Relaxed structures from a DFT study of these cases:
- tetraisopropoxohafnium adsorbed on a full inhibitor layer of aniline (bound by aniline → C6H6N* + ½ H2; 1.9 per nm²) on bare Ru(0001)
- the reaction Hf(OiPr)4 → C12H27HfO4* + H* (by C-H scission; Hf(OiPr)4 = tetraisopropoxohafnium) at a full inhibitor layer of aniline (bound by aniline → C6H6N* + ½ H2; 1.9 per nm²) on bare Ru(0001)
- tetraisopropoxohafnium adsorbed on a full inhibitor layer of aniline (bound by aniline → C6H6N* + ½ H2; 1.9 per nm²), less one molecule per cell, on bare Ru(0001)
- the reaction Hf(OiPr)4 → C12H27HfO4* + H* (by C-H scission; Hf(OiPr)4 = tetraisopropoxohafnium) at a full inhibitor layer of aniline (bound by aniline → C6H6N* + ½ H2; 1.9 per nm²), less one molecule per cell, on bare Ru(0001)

They can include metastable forms and reference structures, such as a clean host or a free molecule. Learned potentials proposed many of the starting structures, and made any amorphous part.

A slab (C30H46HfN3O4Ru100), relaxed in r2SCAN+rVV10 with the first 50 atoms held:
184
Lattice="13.485 0 0 -6.7425 11.6784 0 0 0 27.5" pbc="T T F"
Ru 0 1.557 6
Ru 2.697 1.557 6
Ru 5.394 1.557 6
Ru 8.091 1.557 6
Ru 10.788 1.557 6
Ru -1.349 3.893 6
Ru 1.348 3.893 6
Ru 4.045 3.893 6
Ru 6.742 3.893 6
Ru 9.439 3.893 6
Ru -2.697 6.229 6
Ru 0 6.229 6
Ru 2.697 6.229 6
Ru 5.394 6.229 6
Ru 8.091 6.229 6
Ru -4.046 8.564 6
Ru -1.349 8.564 6
Ru 1.348 8.564 6
Ru 4.045 8.564 6
Ru 6.742 8.564 6
Ru -5.394 10.9 6
Ru -2.697 10.9 6
Ru 0 10.9 6
Ru 2.697 10.9 6
Ru 5.394 10.9 6
Ru 1.348 0.779 8.126
Ru 4.045 0.779 8.126
Ru 6.742 0.779 8.126
Ru 9.439 0.779 8.126
Ru 12.136 0.779 8.126
Ru 0 3.114 8.126
Ru 2.697 3.114 8.126
Ru 5.394 3.114 8.126
Ru 8.091 3.114 8.126
Ru 10.788 3.114 8.126
Ru -1.349 5.45 8.126
Ru 1.348 5.45 8.126
Ru 4.045 5.45 8.126
Ru 6.742 5.45 8.126
Ru 9.439 5.45 8.126
Ru -2.697 7.786 8.126
Ru 0 7.786 8.126
Ru 2.697 7.786 8.126
Ru 5.394 7.786 8.126
Ru 8.091 7.786 8.126
Ru -4.046 10.121 8.126
Ru -1.349 10.121 8.126
Ru 1.348 10.121 8.126
Ru 4.045 10.121 8.126
Ru 6.742 10.121 8.126
Ru 2.695 1.561 10.237
Ru -1.349 3.89 10.232
Ru 1.358 3.9 10.236
Ru 4.054 3.888 10.248
Ru 9.432 3.892 10.233
Ru 5.397 6.23 10.22
Ru -1.348 8.555 10.236
Ru 1.354 8.566 10.248
Ru 6.749 8.563 10.244
Ru -5.388 10.901 10.25
Ru -2.698 10.909 10.222
Ru 0.007 10.91 10.244
Ru 5.399 1.549 10.275
Ru -0.002 1.555 10.257
Ru 8.106 1.563 10.283
Ru 10.788 1.554 10.279
Ru 6.749 3.876 10.252
Ru -2.703 6.228 10.258
Ru 0.006 6.213 10.26
Ru 2.701 6.233 10.253
Ru 8.083 6.232 10.27
Ru -4.044 8.559 10.261
Ru 4.042 8.573 10.252
Ru 2.7 10.925 10.267
Ru 5.402 10.905 10.256
Ru 12.191 0.742 12.296
Ru 1.357 0.767 12.292
Ru 4.033 0.814 12.336
Ru 0.05 3.08 12.345
Ru 2.714 3.12 12.272
Ru 5.422 3.107 12.307
Ru 8.099 3.109 12.306
Ru 10.79 3.121 12.346
Ru 4.053 5.435 12.31
Ru 6.772 5.409 12.318
Ru 9.439 5.433 12.287
Ru -1.354 5.486 12.317
Ru -2.693 7.776 12.29
Ru 0.025 7.805 12.265
Ru 2.675 7.829 12.289
Ru 5.385 7.832 12.318
Ru 8.1 7.783 12.348
Ru -4.052 10.102 12.339
Ru -1.331 10.08 12.288
Ru 1.374 10.07 12.269
Ru 4.052 10.157 12.293
Ru 6.731 10.156 12.281
Ru 6.769 0.784 12.371
Ru 9.437 0.779 12.421
Ru 1.376 5.491 12.351
C 2.875 0.127 14.429
C -0.841 2.549 14.414
C 11.298 3.069 14.449
C -2.371 4.484 14.425
C 0.093 4.851 14.446
C 5.488 4.875 14.382
C 4.25 5.585 14.445
C 4.296 7.017 14.388
C 6.783 6.995 14.435
C 5.537 7.738 14.449
C -2.974 9.512 14.412
C -1.62 10.025 14.433
H 3.956 10.762 14.4
C -1.42 11.447 14.427
N 6.611 0.259 14.499
C 4.202 0.674 14.466
C 0.291 3.413 14.464
C -1.253 5.389 14.464
C 6.749 5.549 14.455
N 1.204 5.628 14.497
N 7.957 7.683 14.488
C -4.095 10.387 14.493
H 0.503 11.141 14.533
H 5.491 3.817 14.643
O 9.321 0.579 14.685
H 2.052 0.778 14.728
H -0.694 1.507 14.693
H 10.136 4.841 14.738
H 0.942 6.599 14.68
H 8.699 7.029 14.74
H 3.383 7.553 14.654
H -3.124 8.476 14.714
H 3.353 5.118 14.835
H 1.859 9.589 14.819
H 4.376 1.659 14.873
H 10.529 2.457 14.893
H 1.246 3.069 14.851
H 7.604 5.011 14.858
H -1.389 6.379 14.892
H 5.565 8.739 14.868
H -0.842 9.413 14.883
H -5.038 9.996 14.854
C 3.307 11.155 15.229
Hf 7.758 1.782 15.656
C 2.402 10.019 15.675
O 8.749 3.483 16.002
H 11.59 0.758 16.055
H 4.182 3.256 16.137
H 3.001 9.214 16.111
O 6.046 2.449 16.325
C 4.248 11.576 16.346
H 1.697 10.369 16.43
H 9.663 5.967 16.62
H 4.925 10.752 16.591
C 4.887 2.955 16.933
H 7.926 5.856 16.97
H -2.299 3.999 17.116
H 5.716 4.941 17.116
H 10.42 0.16 17.237
H 3.998 0.998 17.192
O 8.143 0.843 17.304
C 9.03 4.012 17.292
C 8.916 5.53 17.29
H 10.494 2.483 17.716
C 5.218 4.2 17.743
C 4.185 1.9 17.777
C 10.411 3.569 17.755
H -0.795 11.169 17.753
H 8.286 3.621 18.006
H 3.228 2.284 18.135
H 4.309 4.646 18.154
H 9.099 5.926 18.291
H 0.537 10.207 18.424
C 7.561 0.663 18.579
H 4.791 1.63 18.644
H 5.884 3.942 18.571
C -0.069 11.106 18.566
H 6.941 1.544 18.802
H 10.593 3.895 18.783
H 2.549 11.373 19.426
H -0.613 11.005 19.508
C 8.659 0.563 19.625
H 9.284 1.457 19.613
H 8.229 0.453 20.624

A slab (C30H46HfN3O4Ru100), relaxed in r2SCAN+rVV10 with the first 50 atoms held:
184
Lattice="13.485 0 0 -6.7425 11.6784 0 0 0 27.5" pbc="T T F"
Ru 0 1.557 6
Ru 2.697 1.557 6
Ru 5.394 1.557 6
Ru 8.091 1.557 6
Ru 10.788 1.557 6
Ru -1.349 3.893 6
Ru 1.348 3.893 6
Ru 4.045 3.893 6
Ru 6.742 3.893 6
Ru 9.439 3.893 6
Ru -2.697 6.229 6
Ru 0 6.229 6
Ru 2.697 6.229 6
Ru 5.394 6.229 6
Ru 8.091 6.229 6
Ru -4.046 8.564 6
Ru -1.349 8.564 6
Ru 1.348 8.564 6
Ru 4.045 8.564 6
Ru 6.742 8.564 6
Ru -5.394 10.9 6
Ru -2.697 10.9 6
Ru 0 10.9 6
Ru 2.697 10.9 6
Ru 5.394 10.9 6
Ru 1.348 0.779 8.126
Ru 4.045 0.779 8.126
Ru 6.742 0.779 8.126
Ru 9.439 0.779 8.126
Ru 12.136 0.779 8.126
Ru 0 3.114 8.126
Ru 2.697 3.114 8.126
Ru 5.394 3.114 8.126
Ru 8.091 3.114 8.126
Ru 10.788 3.114 8.126
Ru -1.349 5.45 8.126
Ru 1.348 5.45 8.126
Ru 4.045 5.45 8.126
Ru 6.742 5.45 8.126
Ru 9.439 5.45 8.126
Ru -2.697 7.786 8.126
Ru 0 7.786 8.126
Ru 2.697 7.786 8.126
Ru 5.394 7.786 8.126
Ru 8.091 7.786 8.126
Ru -4.046 10.121 8.126
Ru -1.349 10.121 8.126
Ru 1.348 10.121 8.126
Ru 4.045 10.121 8.126
Ru 6.742 10.121 8.126
Ru 2.691 1.559 10.238
Ru -1.348 3.89 10.232
Ru 1.356 3.905 10.233
Ru 4.054 3.886 10.246
Ru 9.433 3.893 10.227
Ru 5.394 6.23 10.218
Ru -1.353 8.555 10.233
Ru 1.357 8.56 10.247
Ru 4.04 8.592 10.243
Ru 6.744 8.56 10.242
Ru -5.388 10.901 10.242
Ru -2.699 10.906 10.221
Ru 5.392 1.55 10.27
Ru 0.002 1.558 10.25
Ru 8.096 1.569 10.279
Ru 10.788 1.556 10.26
Ru 6.746 3.878 10.251
Ru -2.705 6.226 10.259
Ru 0.003 6.211 10.259
Ru 2.699 6.234 10.252
Ru 8.083 6.228 10.268
Ru -4.048 8.555 10.257
Ru 0 10.906 10.253
Ru 2.724 10.909 10.271
Ru 5.397 10.888 10.258
Ru 1.365 0.774 12.285
Ru 4.025 0.815 12.342
Ru 12.187 0.775 12.288
Ru 2.711 3.123 12.269
Ru 5.42 3.107 12.305
Ru 8.1 3.114 12.305
Ru 10.8 3.117 12.349
Ru 4.05 5.431 12.299
Ru 6.77 5.404 12.326
Ru 9.437 5.427 12.286
Ru -1.354 5.482 12.313
Ru -2.699 7.773 12.286
Ru 0.008 7.8 12.256
Ru 2.686 7.821 12.279
Ru 5.377 7.824 12.308
Ru 8.097 7.775 12.346
Ru -4.065 10.097 12.331
Ru -1.35 10.077 12.289
Ru 1.357 10.066 12.268
Ru 6.745 10.128 12.299
Ru 6.75 0.786 12.357
Ru 9.422 0.804 12.359
Ru 0.049 3.072 12.352
Ru 1.376 5.508 12.353
Ru 3.968 10.208 12.554
H 5.475 10.873 13.362
C 2.854 0.157 14.429
O 9.324 0.463 14.427
C -0.716 2.578 14.442
C 11.396 3.032 14.442
C -2.334 4.44 14.421
C 5.521 4.799 14.374
C 0.116 4.919 14.443
C 4.275 5.502 14.431
C 4.31 6.929 14.376
C 6.798 6.931 14.437
C 5.544 7.661 14.431
C -3.027 9.527 14.415
C -1.664 10.019 14.429
C -1.449 11.441 14.421
N 6.585 0.239 14.48
C 4.19 0.681 14.475
C 0.37 3.492 14.464
C -1.253 5.394 14.459
C 6.776 5.486 14.47
N 1.199 5.734 14.495
N 7.961 7.638 14.487
H 1.522 9.485 14.486
C -4.135 10.418 14.484
H 0.456 11.106 14.509
H 5.526 3.738 14.633
H 3.389 7.442 14.642
C 3.256 10.876 14.592
H 2.043 0.818 14.739
H 10.165 4.758 14.746
H 0.901 6.699 14.657
H 8.716 6.994 14.732
H -3.195 8.498 14.726
H -0.516 1.562 14.766
H 1.345 3.19 14.837
H 3.38 5.037 14.823
H -5.085 10.042 14.843
H 4.394 1.651 14.9
H 10.657 2.393 14.902
H 7.637 4.957 14.872
H -1.436 6.376 14.889
H 5.563 8.657 14.852
H -0.901 9.402 14.896
C 2.29 9.86 15.191
H 11.781 0.218 15.278
H 2.835 8.978 15.527
Hf 7.865 1.697 15.577
C 4.365 11.11 15.608
H 4.957 10.212 15.791
H 3.642 3.226 15.91
O 8.911 3.32 16.042
H 1.788 10.294 16.063
O 6.181 2.416 16.306
H 3.911 11.421 16.557
H 9.644 5.83 16.729
C 3.932 3.035 16.945
H 5.667 4.295 16.917
H -2.063 3.991 17
O 8.295 0.633 17.125
H 3.659 2.006 17.195
C 5.427 3.247 17.158
H 7.972 5.506 17.225
C 9.283 3.786 17.33
C 9.019 5.28 17.439
H 10.903 2.37 17.499
H 0.024 10.103 17.523
C 10.733 3.44 17.643
H 3.357 3.714 17.578
H -0.929 11.595 17.611
H 8.663 3.273 18.08
C -0.185 10.988 18.131
C 7.832 0.111 18.354
H 9.252 5.644 18.443
H 2.432 10.095 18.369
C 5.771 3.008 18.622
H 10.959 3.688 18.683
H 6.831 3.171 18.809
H 5.517 1.985 18.908
H 7.605 0.955 19.019
C 2.19 10.959 18.993
H -0.606 10.654 19.082
H 3.094 11.557 19.116
H 5.203 3.692 19.257
H 1.877 10.598 19.975

A slab (C24H40HfN2O4Ru100), relaxed in r2SCAN+rVV10 with the first 50 atoms held:
171
Lattice="13.485 0 0 -6.7425 11.6784 0 0 0 27.5" pbc="T T F"
Ru 0 1.557 6
Ru 2.697 1.557 6
Ru 5.394 1.557 6
Ru 8.091 1.557 6
Ru 10.788 1.557 6
Ru -1.349 3.893 6
Ru 1.348 3.893 6
Ru 4.045 3.893 6
Ru 6.742 3.893 6
Ru 9.439 3.893 6
Ru -2.697 6.229 6
Ru 0 6.229 6
Ru 2.697 6.229 6
Ru 5.394 6.229 6
Ru 8.091 6.229 6
Ru -4.046 8.564 6
Ru -1.349 8.564 6
Ru 1.348 8.564 6
Ru 4.045 8.564 6
Ru 6.742 8.564 6
Ru -5.394 10.9 6
Ru -2.697 10.9 6
Ru 0 10.9 6
Ru 2.697 10.9 6
Ru 5.394 10.9 6
Ru 1.348 0.779 8.126
Ru 4.045 0.779 8.126
Ru 6.742 0.779 8.126
Ru 9.439 0.779 8.126
Ru 12.136 0.779 8.126
Ru 0 3.114 8.126
Ru 2.697 3.114 8.126
Ru 5.394 3.114 8.126
Ru 8.091 3.114 8.126
Ru 10.788 3.114 8.126
Ru -1.349 5.45 8.126
Ru 1.348 5.45 8.126
Ru 4.045 5.45 8.126
Ru 6.742 5.45 8.126
Ru 9.439 5.45 8.126
Ru -2.697 7.786 8.126
Ru 0 7.786 8.126
Ru 2.697 7.786 8.126
Ru 5.394 7.786 8.126
Ru 8.091 7.786 8.126
Ru -4.046 10.121 8.126
Ru -1.349 10.121 8.126
Ru 1.348 10.121 8.126
Ru 4.045 10.121 8.126
Ru 6.742 10.121 8.126
Ru 2.694 1.556 10.245
Ru -1.339 3.892 10.248
Ru 1.357 3.894 10.239
Ru 4.058 3.883 10.245
Ru 9.441 3.885 10.249
Ru 2.697 6.232 10.242
Ru 5.389 6.23 10.221
Ru -1.35 8.552 10.245
Ru 1.352 8.564 10.243
Ru 4.037 8.564 10.246
Ru 6.743 8.561 10.241
Ru -2.704 10.907 10.226
Ru 0.005 10.91 10.245
Ru 5.405 10.905 10.239
Ru -0.001 1.56 10.257
Ru 5.399 1.551 10.287
Ru 8.097 1.565 10.314
Ru 10.784 1.554 10.265
Ru 6.751 3.874 10.278
Ru -2.692 6.231 10.256
Ru 0.007 6.218 10.253
Ru 8.087 6.23 10.254
Ru -4.046 8.558 10.26
Ru -5.393 10.901 10.252
Ru 2.693 10.921 10.252
Ru 1.314 0.816 12.31
Ru 4.031 0.802 12.349
Ru 12.185 0.772 12.284
Ru 0.035 3.118 12.297
Ru 2.668 3.127 12.28
Ru 5.382 3.111 12.311
Ru 10.844 3.12 12.288
Ru 1.326 5.435 12.291
Ru 4.026 5.423 12.348
Ru 6.736 5.447 12.286
Ru -1.323 5.469 12.29
Ru 9.487 5.45 12.276
Ru -2.677 7.736 12.304
Ru 0.028 7.752 12.29
Ru 2.656 7.806 12.312
Ru 5.366 7.839 12.319
Ru -4.063 10.105 12.342
Ru -1.334 10.074 12.287
Ru 1.368 10.055 12.26
Ru 4.045 10.153 12.273
Ru 6.728 10.157 12.278
Ru 9.463 0.749 12.379
Ru 6.759 0.755 12.377
Ru 8.141 3.159 12.405
Ru 8.085 7.781 12.354
H 3.874 10.543 14.268
C 2.918 0.114 14.447
H 11.219 3.002 14.411
C 5.164 4.999 14.42
H 9.75 5.143 14.43
C 6.486 5.585 14.411
C 6.64 7.024 14.423
C 4.157 7.233 14.389
C -2.975 9.483 14.411
C -1.615 9.974 14.438
C -1.385 11.388 14.447
N 6.667 0.161 14.53
C 4.253 0.637 14.485
C 3.998 5.805 14.489
N 7.859 7.642 14.483
C 5.454 7.85 14.451
C -4.08 10.378 14.496
H 0.535 11.02 14.509
O 9.399 0.504 14.557
O 8.634 3.426 14.619
H 3.292 7.848 14.649
H 2.105 0.785 14.727
H 5.107 3.955 14.718
H 8.566 6.951 14.728
H -3.139 8.445 14.698
H 7.278 4.974 14.813
H 5.561 8.858 14.84
H -0.844 9.327 14.847
H 4.442 1.625 14.88
H 3.067 5.405 14.876
H -5.03 10.004 14.858
H 12.014 0.679 15.052
C 3.478 11.176 15.118
C 9.622 4.305 15.162
C 10.95 3.6 15.304
Hf 7.852 1.747 15.419
H 1.968 9.658 15.356
H -1.722 4.311 15.465
C 11.448 0.087 15.781
C 2.678 10.214 15.98
O 6.204 2.534 16.106
H 10.909 2.89 16.132
H 5.361 10.973 16.153
H 8.289 5.502 16.426
H 4.307 3.197 16.47
C 9.188 4.891 16.498
H 3.34 9.487 16.458
H 11.171 0.734 16.613
H 2.126 10.743 16.757
H 9.994 5.511 16.898
C 5.19 2.84 17.03
H 4.439 0.814 17.137
O 8.656 1.472 17.157
H 8.996 4.083 17.207
H 5.918 4.846 17.343
C 4.778 1.602 17.812
C 5.658 3.967 17.937
H 9.921 0.274 18.214
C 9.19 1.075 18.397
H 5.623 1.223 18.385
H 10.702 2.629 18.411
H 3.965 1.836 18.503
H 6.546 3.649 18.491
H 4.88 4.246 18.651
H 0.805 11.404 18.797
C 9.917 2.236 19.057
C 8.103 0.519 19.301
H 9.216 3.044 19.28
H 7.404 1.308 19.584
H 10.375 1.912 19.994
H 8.542 0.107 20.212

A slab (C24H40HfN2O4Ru100), relaxed in r2SCAN+rVV10 with the first 50 atoms held:
171
Lattice="13.485 0 0 -6.7425 11.6784 0 0 0 27.5" pbc="T T F"
Ru 0 1.557 6
Ru 2.697 1.557 6
Ru 5.394 1.557 6
Ru 8.091 1.557 6
Ru 10.788 1.557 6
Ru -1.349 3.893 6
Ru 1.348 3.893 6
Ru 4.045 3.893 6
Ru 6.742 3.893 6
Ru 9.439 3.893 6
Ru -2.697 6.229 6
Ru 0 6.229 6
Ru 2.697 6.229 6
Ru 5.394 6.229 6
Ru 8.091 6.229 6
Ru -4.046 8.564 6
Ru -1.349 8.564 6
Ru 1.348 8.564 6
Ru 4.045 8.564 6
Ru 6.742 8.564 6
Ru -5.394 10.9 6
Ru -2.697 10.9 6
Ru 0 10.9 6
Ru 2.697 10.9 6
Ru 5.394 10.9 6
Ru 1.348 0.779 8.126
Ru 4.045 0.779 8.126
Ru 6.742 0.779 8.126
Ru 9.439 0.779 8.126
Ru 12.136 0.779 8.126
Ru 0 3.114 8.126
Ru 2.697 3.114 8.126
Ru 5.394 3.114 8.126
Ru 8.091 3.114 8.126
Ru 10.788 3.114 8.126
Ru -1.349 5.45 8.126
Ru 1.348 5.45 8.126
Ru 4.045 5.45 8.126
Ru 6.742 5.45 8.126
Ru 9.439 5.45 8.126
Ru -2.697 7.786 8.126
Ru 0 7.786 8.126
Ru 2.697 7.786 8.126
Ru 5.394 7.786 8.126
Ru 8.091 7.786 8.126
Ru -4.046 10.121 8.126
Ru -1.349 10.121 8.126
Ru 1.348 10.121 8.126
Ru 4.045 10.121 8.126
Ru 6.742 10.121 8.126
Ru 1.346 3.894 10.249
Ru 4.046 3.888 10.238
Ru 6.743 3.884 10.235
Ru 9.446 3.888 10.243
Ru 2.697 6.224 10.234
Ru 5.389 6.231 10.217
Ru -1.355 8.556 10.247
Ru 4.043 8.567 10.232
Ru 6.742 8.564 10.25
Ru -2.697 10.911 10.238
Ru -0.011 10.908 10.244
Ru 2.706 10.891 10.239
Ru 0.008 1.569 10.271
Ru 2.699 1.557 10.257
Ru 5.393 1.551 10.269
Ru 8.094 1.568 10.259
Ru 10.8 1.566 10.265
Ru -1.355 3.885 10.268
Ru -2.694 6.231 10.256
Ru -0.002 6.216 10.262
Ru 8.089 6.236 10.255
Ru -4.042 8.565 10.259
Ru 1.355 8.557 10.252
Ru -5.388 10.903 10.252
Ru 5.389 10.889 10.253
Ru 1.351 0.818 12.295
Ru 9.463 0.766 12.29
Ru 12.19 0.778 12.297
Ru 0.038 3.135 12.311
Ru 2.654 3.136 12.285
Ru 5.419 3.117 12.294
Ru 8.086 3.126 12.276
Ru 4.036 5.439 12.315
Ru 6.776 5.418 12.309
Ru 9.461 5.45 12.273
Ru -1.334 5.462 12.302
Ru 1.327 5.453 12.294
Ru -2.674 7.735 12.302
Ru 0.012 7.739 12.295
Ru 2.646 7.768 12.308
Ru 5.392 7.825 12.309
Ru -4.038 10.143 12.335
Ru -1.31 10.082 12.311
Ru 1.335 10.063 12.26
Ru 6.75 10.136 12.282
Ru 4.039 0.84 12.399
Ru 6.798 0.793 12.362
Ru 10.74 3.138 12.385
Ru 8.117 7.798 12.352
Ru 4.065 10.194 12.437
H 2.671 9.304 13.284
O 9.636 0.352 14.303
H 12.227 0.9 14.322
C 5.559 4.86 14.341
C 6.816 5.546 14.439
C 4.308 5.558 14.449
C 4.348 6.989 14.427
C 6.844 6.99 14.429
C 5.589 7.711 14.436
C -2.671 9.643 14.426
C 3.157 0.245 14.495
C 4.475 0.806 14.537
N 8 7.707 14.495
C -1.333 10.173 14.463
C -3.814 10.495 14.489
C 3.894 11.026 14.473
C -1.118 11.606 14.486
N 6.92 0.404 14.555
O 10.184 3.232 14.587
H 5.583 3.793 14.565
H 0.79 11.262 14.58
H -2.22 4.965 14.686
H 8.772 7.083 14.736
H 3.446 7.519 14.722
H -2.798 8.594 14.698
H 2.333 0.883 14.807
H 7.671 5.01 14.832
H 5.629 8.715 14.837
H 4.626 1.805 14.93
H 3.45 5.058 14.887
H -0.541 9.542 14.858
H -4.731 10.091 14.903
C 11.905 0.032 14.951
H -0.662 3.077 14.957
H 6.002 11.015 15.033
Hf 8.59 1.959 15.128
H 2.455 9.611 15.302
C 10.991 4.136 15.365
C 3.394 10.098 15.572
C -1.22 3.458 15.821
H 4.12 9.328 15.828
H 11.726 0.505 15.925
O 7.258 3.002 16.095
H 9.309 5.241 16.165
H -0.578 4.174 16.341
H -1.444 2.627 16.492
H 5.401 3.737 16.497
C 10.199 4.716 16.52
H 3.224 10.707 16.464
O 9.384 1.317 16.801
C 6.278 3.36 17.042
H -2.671 5.428 17.075
H 5.562 1.326 17.198
H 9.874 3.931 17.207
H 7.057 5.359 17.316
C 5.814 2.161 17.856
C 6.779 4.495 17.922
H 0.934 11.536 18.119
C 9.273 1.317 18.203
H 4.925 2.425 18.433
H 11.301 0.654 18.505
H 8.655 2.175 18.51
H 11.113 2.414 18.546
H 7.654 4.178 18.495
H 2.517 10.857 18.526
H 6.585 1.833 18.552
H 6.001 4.803 18.623
C 8.598 0.035 18.675
C 10.651 1.469 18.832
H 8.357 0.095 19.739
H 10.581 1.438 19.921
